Relaxed crystal structures

BiCu(CO3)2 (P63/mmc), relaxed in r2SCAN+rVV10:
{"group": "P6_3/mmc", "cell": {"a": 5.126, "c": 12.575}, "sites": [["Bi", "2a", 0, 0, 0], ["Cu", "2b", 0, 0, 0.25], ["C", "4f", "1/3", "2/3", 0.1273], ["O", "12k", 0.1884, 0.3768, 0.1282]]}

BiCu(CO3)2 (P-1), relaxed in r2SCAN+rVV10:
{"group": "P-1", "cell": {"a": 3.982, "b": 4.121, "c": 8.355, "alpha": 100.14, "beta": 103.43, "gamma": 96.05}, "sites": [["Bi", "1a", 0, 0, 0], ["Cu", "1b", 0, 0, 0.5], ["C", "2i", 0.2451, 0.5392, 0.7581], ["O", "2i", 0.025, 0.4335, 0.8385], ["O", "2i", 0.2855, 0.3817, 0.6238], ["O", "2i", 0.4171, 0.8402, 0.8262]]}

BiCu(CO3)2 (Pbcn), relaxed in r2SCAN+rVV10:
{"group": "Pbcn", "cell": {"a": 8.318, "b": 6.801, "c": 8.123}, "sites": [["Bi", "4c", 0, 0.1012, 0.25], ["Cu", "4c", 0.5, 0.1772, 0.25], ["C", "8d", 0.2861, 0.1211, 0.494], ["O", "8d", 0.1459, 0.0539, 0.5281], ["O", "8d", 0.2987, 0.1836, 0.3429], ["O", "8d", 0.4017, 0.1248, 0.5958]]}

BiCu(CO3)2 (P21/c), relaxed in r2SCAN+rVV10:
{"group": "P2_1/n", "cell": {"a": 8.217, "b": 7.098, "c": 4.233, "beta": 89.03}, "sites": [["Bi", "2a", 0, 0, 0], ["Cu", "2b", 0.5, 0, 0], ["C", "4e", 0.2683, 0.1262, 0.569], ["O", "4e", 0.1198, 0.1344, 0.4734], ["O", "4e", 0.2896, 0.0358, 0.8316], ["O", "4e", 0.3868, 0.2004, 0.4187]]}

BiCu(CO3)2 (P-1), relaxed in r2SCAN+rVV10:
{"group": "P-1", "cell": {"a": 4.955, "b": 5.048, "c": 12.917, "alpha": 73.91, "beta": 112.34, "gamma": 118.31}, "sites": [["Bi", "2i", 0.3417, 0.6682, 0.1489], ["Cu", "2i", 0.1344, -0.027, 0.4428], ["C", "2i", 0.0391, 0.0619, 0.1183], ["C", "2i", 0.4729, 0.704, 0.3705], ["O", "2i", 0.3387, 0.1738, 0.1726], ["O", "2i", 0.8853, 0.2328, 0.0872], ["O", "2i", 0.8946, 0.7892, 0.095], ["O", "2i", 0.2015, 0.5413, 0.3034], ["O", "2i", 0.7266, 0.7843, 0.3406], ["O", "2i", 0.4781, 0.7836, 0.4558]]}

BiCu(CO3)2 (P21), relaxed in r2SCAN+rVV10:
{"group": "P2_1", "cell": {"a": 4.802, "b": 5.142, "c": 10.064, "beta": 82.19}, "sites": [["Bi", "2a", 0.3161, 0, 0.2901], ["Cu", "2a", -0.016, 0.2457, -0.0288], ["C", "2a", 0.5538, 0.4787, 0.146], ["C", "2a", 0.801, 0.1997, 0.4428], ["O", "2a", 0.32, 0.4594, 0.2229], ["O", "2a", 0.6446, 0.28, 0.0755], ["O", "2a", 0.689, 0.6961, 0.1439], ["O", "2a", 0.7462, 0.1148, 0.327], ["O", "2a", 1.0589, 0.2123, 0.4608], ["O", "2a", 0.6018, 0.2667, 0.5316]]}

BiCu(CO3)2 (P21/c), relaxed in r2SCAN+rVV10:
{"group": "P2_1/c", "cell": {"a": 4.774, "b": 5.101, "c": 20.617, "beta": 82.22}, "sites": [["Bi", "4e", 0.3164, -0.0108, 0.1466], ["Cu", "4e", -0.0129, 0.2596, -0.0127], ["C", "4e", 0.5591, 0.4684, 0.075], ["C", "4e", 0.8026, 0.1891, 0.2221], ["O", "4e", 0.3281, 0.4497, 0.114], ["O", "4e", 0.6499, 0.2643, 0.0418], ["O", "4e", 0.6893, 0.6916, 0.0713], ["O", "4e", 0.7469, 0.1033, 0.1655], ["O", "4e", 0.0629, 0.2055, 0.23], ["O", "4e", 0.6036, 0.2529, 0.266]]}

BiCu(CO3)2 (P21/c), relaxed in r2SCAN+rVV10:
{"group": "P2_1/c", "cell": {"a": 4.743, "b": 5.024, "c": 20.605, "beta": 82.78}, "sites": [["Bi", "4e", 0.8065, 0.0469, 0.8922], ["Cu", "4e", 0.4846, 0.2977, 0.735], ["C", "4e", 0.0468, 0.531, 0.8203], ["C", "4e", 0.2914, 0.2276, 0.9744], ["O", "4e", 0.8016, 0.5134, 0.8536], ["O", "4e", 0.145, 0.3276, 0.7871], ["O", "4e", 0.1859, 0.7517, 0.822], ["O", "4e", 0.2168, 0.2021, 0.9158], ["O", "4e", 0.5586, 0.246, 0.9781], ["O", "4e", 0.1097, 0.2285, 0.0249]]}

BiCu(CO3)2 (P212121), relaxed in r2SCAN+rVV10:
{"group": "P2_12_12_1", "cell": {"a": 4.451, "b": 4.951, "c": 24.269}, "sites": [["Bi", "4a", 0.1917, 0.1188, 0.0762], ["Cu", "4a", 0.8064, 0.7347, 0.2614], ["C", "4a", 0.7332, 1.051, 0.1705], ["C", "4a", 0.4419, 0.6145, 0.0492], ["O", "4a", 0.6057, 1.1534, 0.128], ["O", "4a", 0.5979, 0.903, 0.2052], ["O", "4a", 1.0186, 0.1061, 0.1747], ["O", "4a", 0.2311, 0.6023, 0.0861], ["O", "4a", 0.548, 0.8418, 0.0351], ["O", "4a", 0.5329, 0.3903, 1.0279]]}

BiCu(CO3)2 (Pna21), relaxed in r2SCAN+rVV10:
{"group": "Pna2_1", "cell": {"a": 20.466, "b": 4.618, "c": 5.262}, "sites": [["Bi", "4a", 0.1414, 0.3331, 0], ["Cu", "4a", 0.9895, 0.9903, 0.2317], ["C", "4a", 0.0738, 0.5894, 0.4635], ["C", "4a", 0.2257, 0.8899, 0.1813], ["O", "4a", 0.1102, 0.366, 0.4432], ["O", "4a", 0.0442, 0.6813, 0.2627], ["O", "4a", 0.0687, 0.7123, 0.6828], ["O", "4a", 0.1724, 0.7826, 0.0771], ["O", "4a", 0.2246, 0.1628, 0.221], ["O", "4a", 0.2736, 0.7329, 0.2346]]}

LaCu(CO3)2 (Pbcn), no spin, relaxed in r2SCAN+rVV10:
{"group": "Pbcn", "cell": {"a": 8.366, "b": 7.098, "c": 8.234}, "sites": [["La", "4c", 0, 0.1017, 0.25], ["Cu", "4c", 0.5, 0.1582, 0.25], ["C", "8d", 0.2862, 0.1202, 0.4924], ["O", "8d", 0.1479, 0.0574, 0.5325], ["O", "8d", 0.2982, 0.1697, 0.3399], ["O", "8d", 0.4016, 0.1345, 0.5906]]}

LaCu(CO3)2 (P21), no spin, relaxed in r2SCAN+rVV10:
{"group": "P2_1", "cell": {"a": 5.23, "b": 5.196, "c": 9.607, "beta": 73.41}, "sites": [["La", "2a", 0.3498, 0, 0.3189], ["Cu", "2a", -0.0154, 0.2427, -0.0085], ["C", "2a", 0.531, 0.5022, 0.1475], ["C", "2a", 0.8087, 0.2005, 0.4099], ["O", "2a", 0.2975, 0.5101, 0.2334], ["O", "2a", 0.631, 0.2826, 0.0956], ["O", "2a", 0.6658, 0.7145, 0.1182], ["O", "2a", 0.872, 0.048, 0.3001], ["O", "2a", 0.9731, 0.2499, 0.4819], ["O", "2a", 0.5736, 0.3025, 0.4506]]}

BiCu(CO3)2 (P21), relaxed in r2SCAN:
{"group": "P2_1", "cell": {"a": 5.28, "b": 5.343, "c": 9.595, "beta": 71.1}, "sites": [["Bi", "2a", 0.3342, 0, 0.3288], ["Cu", "2a", -0.0456, 0.2682, -0.0064], ["C", "2a", 0.5318, 0.5555, 0.1545], ["C", "2a", 0.8302, 0.2292, 0.4063], ["O", "2a", 0.2919, 0.6006, 0.2364], ["O", "2a", 0.6006, 0.3325, 0.1068], ["O", "2a", 0.6974, 0.7411, 0.127], ["O", "2a", 0.9202, 0.0878, 0.2937], ["O", "2a", 0.9852, 0.2862, 0.482], ["O", "2a", 0.5901, 0.3126, 0.4512]]}

BiCu(CO3)2 (P3121), relaxed in r2SCAN+rVV10:
{"group": "P3_121", "cell": {"a": 6.951, "c": 8.147}, "sites": [["Bi", "3a", 0.408, 0, "1/3"], ["Cu", "3a", 0.943, 0, "1/3"], ["C", "6c", 0.1849, 0.7472, 0.9406], ["O", "6c", 0.0192, 0.6758, 0.8376], ["O", "6c", 0.0995, 0.3103, 0.3754], ["O", "6c", 0.3091, 0.6646, 0.9337]]}
